Relaxed structures: CaAg2S2

Films of CaAg2S2 were cut with (11-20) or (10-11) faces. Each has the bulk's composition, and bare surfaces. Indices refer to the conventional cell of the ordered crystal (P-3m1). The in-plane lattice was held at the bulk's, and all atoms relaxed.

CaAg2S2 (P-3m1), relaxed in LDA (CP2K):
{"group": "P-3m1", "cell": {"a": 4.096, "c": 6.65}, "sites": [["Ag", "2d", "1/3", "2/3", 0.3756], ["Ca", "1a", 0, 0, 0], ["S", "2d", "1/3", "2/3", 0.7738]]}

The (11-20) surface of CaAg2S2 (P-3m1), 10.3 Å film, relaxed in HSE06 (our DFT code):
25
Lattice="6.8474 0 0 0 7.2745 0 0 0 21.2567" pbc="T T F"
S 1.595 1.307 6.376
S 5.253 5.968 6.376
Ag 4.226 1.09 6.638
Ag 2.622 6.185 6.638
Ca 0 3.637 6.655
Ca 0 0 8.401
Ag 2.478 2.412 8.515
S 5.307 2.413 8.533
S 1.541 4.862 8.533
Ag 4.37 4.863 8.515
S 1.533 1.198 10.628
Ag 4.218 1.22 10.628
Ca 0 3.637 10.628
Ag 2.63 6.055 10.628
S 5.314 6.076 10.628
Ag 2.478 2.412 12.741
S 5.307 2.413 12.723
S 1.541 4.862 12.723
Ag 4.37 4.863 12.741
Ca 0 0 12.855
Ag 4.226 1.09 14.619
Ca 0 3.637 14.601
Ag 2.622 6.185 14.619
S 1.595 1.307 14.881
S 5.253 5.968 14.881

The (11-20) surface of CaAg2S2 (P-3m1), 10.3 Å film, relaxed in PBEsol (our DFT code):
25
Lattice="6.7118 0 0 0 7.1507 0 0 0 21.2567" pbc="T T F"
S 1.579 1.27 6.411
S 5.133 5.88 6.411
Ca 0 3.575 6.679
Ag 4.162 1.059 6.783
Ag 2.55 6.092 6.783
Ca 0 0 8.438
Ag 2.401 2.365 8.549
Ag 4.311 4.786 8.549
S 5.202 2.395 8.581
S 1.51 4.755 8.581
S 1.506 1.156 10.628
Ag 4.122 1.224 10.628
Ca 0 3.575 10.628
Ag 2.59 5.927 10.628
S 5.205 5.995 10.628
Ag 2.401 2.365 12.708
S 5.202 2.395 12.676
S 1.51 4.755 12.676
Ag 4.311 4.786 12.708
Ca 0 0 12.819
Ag 4.162 1.059 14.474
Ag 2.55 6.092 14.474
Ca 0 3.575 14.577
S 1.579 1.27 14.846
S 5.133 5.88 14.846

The (11-20) surface of CaAg2S2 (P-3m1), 10.3 Å film, relaxed in r2SCAN (our DFT code):
25
Lattice="6.8617 0 0 0 7.2313 0 0 0 21.2567" pbc="T T F"
S 1.598 1.296 6.383
S 5.264 5.935 6.383
Ca 0 3.616 6.647
Ag 4.224 1.078 6.714
Ag 2.637 6.153 6.714
Ca 0 0 8.408
Ag 2.492 2.403 8.527
Ag 4.369 4.828 8.527
S 5.335 2.406 8.552
S 1.526 4.825 8.552
S 1.525 1.176 10.628
Ag 4.177 1.234 10.628
Ca 0 3.616 10.628
Ag 2.685 5.998 10.628
S 5.337 6.055 10.628
Ag 2.492 2.403 12.729
S 5.335 2.406 12.705
S 1.526 4.825 12.705
Ag 4.369 4.828 12.729
Ca 0 0 12.849
Ag 4.224 1.078 14.543
Ag 2.637 6.153 14.543
Ca 0 3.616 14.61
S 1.598 1.296 14.874
S 5.264 5.935 14.874

The (11-20) surface of CaAg2S2 (P-3m1), 10.3 Å film, relaxed in LDA (CP2K):
25
Lattice="6.6506 0 0 0 7.094 0 0 0 21.2567" pbc="T T F"
S 1.561 1.253 6.439
S 5.09 5.841 6.439
Ca 0 3.547 6.682
Ag 4.122 1.06 6.813
Ag 2.528 6.034 6.813
Ca 0 0 8.459
Ag 2.379 2.349 8.567
S 5.163 2.379 8.599
S 1.487 4.715 8.599
Ag 4.271 4.745 8.567
S 1.484 1.14 10.628
Ag 4.084 1.218 10.628
Ca 0 3.547 10.628
Ag 2.567 5.876 10.628
S 5.166 5.953 10.628
Ag 2.379 2.349 12.69
S 5.163 2.379 12.658
S 1.487 4.715 12.658
Ag 4.271 4.745 12.69
Ca 0 0 12.798
Ag 4.122 1.06 14.444
Ag 2.528 6.034 14.444
Ca 0 3.547 14.574
S 1.561 1.253 14.818
S 5.09 5.841 14.818

The (10-11) surface of CaAg2S2 (P-3m1), 9.5 Å film, relaxed in HSE06 (our DFT code):
15
Lattice="4.1999 0 0 -2.1 7.7536 0 0 0 21.1469" pbc="T T F"
Ag 0 6.198 6.935
S 2.1 7.658 6.918
Ca 2.1 1.73 7.459
S 0 3.671 7.627
Ag 2.1 4.928 8.395
Ag 2.1 7.65 9.501
S 2.1 1.466 10.219
Ca 0 3.427 10.573
S 2.1 5.388 10.928
Ag 0 6.958 11.646
Ag 2.1 1.927 12.751
S 0 3.184 13.52
Ca 2.1 5.125 13.688
Ag 0 0.656 14.212
S 0 6.95 14.229

The (10-11) surface of CaAg2S2 (P-3m1), 9.5 Å film, relaxed in PBEsol (our DFT code):
15
Lattice="4.1284 0 0 -2.0642 7.6047 0 0 0 21.1469" pbc="T T F"
S 2.064 7.546 6.913
Ag 0 6.163 7.202
Ca 2.064 1.727 7.479
S 0 3.638 7.665
Ag 2.064 4.796 8.495
Ag 2.064 7.484 9.459
S 2.064 1.403 10.196
Ca 0 3.361 10.573
S 2.064 5.32 10.95
Ag 0 6.844 11.688
Ag 2.064 1.927 12.652
S 0 3.085 13.482
Ca 2.064 4.996 13.668
Ag 0 0.56 13.945
S 0 6.782 14.234

The (10-11) surface of CaAg2S2 (P-3m1), 9.5 Å film, relaxed in r2SCAN (our DFT code):
15
Lattice="4.175 0 0 -2.0875 7.7559 0 0 0 21.1469" pbc="T T F"
S 2.087 7.706 6.897
Ag 0 6.255 7.094
Ca 2.087 1.761 7.444
S 0 3.693 7.633
Ag 2.087 4.927 8.43
Ag 2.087 7.603 9.479
S 2.087 1.465 10.196
Ca 0 3.428 10.573
S 2.087 5.392 10.951
Ag 0 7.01 11.668
Ag 2.087 1.93 12.716
S 0 3.163 13.513
Ca 2.087 5.096 13.703
Ag 0 0.602 14.053
S 0 6.906 14.25

The (10-11) surface of CaAg2S2 (P-3m1), 9.5 Å film, relaxed in LDA (CP2K):
15
Lattice="4.0957 0 0 -2.0479 7.5375 0 0 0 21.1469" pbc="T T F"
S 2.048 7.482 6.922
Ag 0 6.114 7.25
Ca 2.048 1.718 7.483
S 0 3.604 7.689
Ag 2.048 4.759 8.531
Ag 2.048 7.431 9.464
S 2.048 1.387 10.184
Ca 0 3.332 10.573
S 2.048 5.276 10.963
Ag 0 6.77 11.683
Ag 2.048 1.904 12.616
S 0 3.059 13.458
Ca 2.048 4.945 13.664
Ag 0 0.55 13.897
S 0 6.719 14.225
